Relaxed crystal structures

HgGeTe (Imm2), relaxed in r2SCAN+rVV10:
{"group": "Imm2", "cell": {"a": 4.231, "b": 13.558, "c": 6.383}, "sites": [["Ge", "2a", 0, 0, 0], ["Ge", "2b", 0, 0.5, 0.7065], ["Hg", "4d", 0, 0.3616, 0.9708], ["Te", "4d", 0, 0.1622, 0.772]]}

HgGa4P4Se (R3m), relaxed in r2SCAN+rVV10:
{"group": "R3m", "cell": {"a": 3.889, "c": 49.134}, "sites": [["Hg", "3a", 0, 0, 0], ["Ga", "3a", 0, 0, 0.1919], ["Ga", "3a", 0, 0, 0.398], ["Ga", "3a", 0, 0, 0.5885], ["Ga", "3a", 0, 0, 0.795], ["P", "3a", 0, 0, 0.0494], ["P", "3a", 0, 0, 0.2399], ["P", "3a", 0, 0, 0.4461], ["P", "3a", 0, 0, 0.843], ["Se", "3a", 0, 0, 0.6374]]}

HgIn2Ga2As4S (R3m), relaxed in r2SCAN+rVV10:
{"group": "R3m", "cell": {"a": 4.145, "c": 51.183}, "sites": [["Hg", "3a", 0, 0, 0], ["Ga", "3a", 0, 0, 0.1975], ["In", "3a", 0, 0, 0.4017], ["In", "3a", 0, 0, 0.5971], ["Ga", "3a", 0, 0, 0.8014], ["As", "3a", 0, 0, 0.0497], ["As", "3a", 0, 0, 0.2452], ["As", "3a", 0, 0, 0.4533], ["As", "3a", 0, 0, 0.8494], ["S", "3a", 0, 0, 0.6455]]}

HgInGa3As4S (R3m), relaxed in r2SCAN+rVV10:
{"group": "R3m", "cell": {"a": 4.074, "c": 50.457}, "sites": [["Hg", "3a", 0, 0, 0], ["Ga", "3a", 0, 0, 0.2019], ["In", "3a", 0, 0, 0.4035], ["Ga", "3a", 0, 0, 0.599], ["Ga", "3a", 0, 0, 0.8045], ["As", "3a", 0, 0, 0.0502], ["As", "3a", 0, 0, 0.2505], ["As", "3a", 0, 0, 0.4557], ["As", "3a", 0, 0, 0.8531], ["S", "3a", 0, 0, 0.6442]]}

HgSi8S (R3m), relaxed in r2SCAN+rVV10:
{"group": "R3m", "cell": {"a": 3.86, "c": 48.625}, "sites": [["Hg", "3a", 0, 0, 0], ["Si", "3a", 0, 0, 0.0503], ["Si", "3a", 0, 0, 0.3993], ["Si", "3a", 0, 0, 0.4478], ["Si", "3a", 0, 0, 0.7971], ["Si", "3a", 0, 0, 0.8455], ["Si", "3a", 0, 0, 0.1949], ["Si", "3a", 0, 0, 0.2433], ["Si", "3a", 0, 0, 0.5925], ["S", "3a", 0, 0, 0.6367]]}
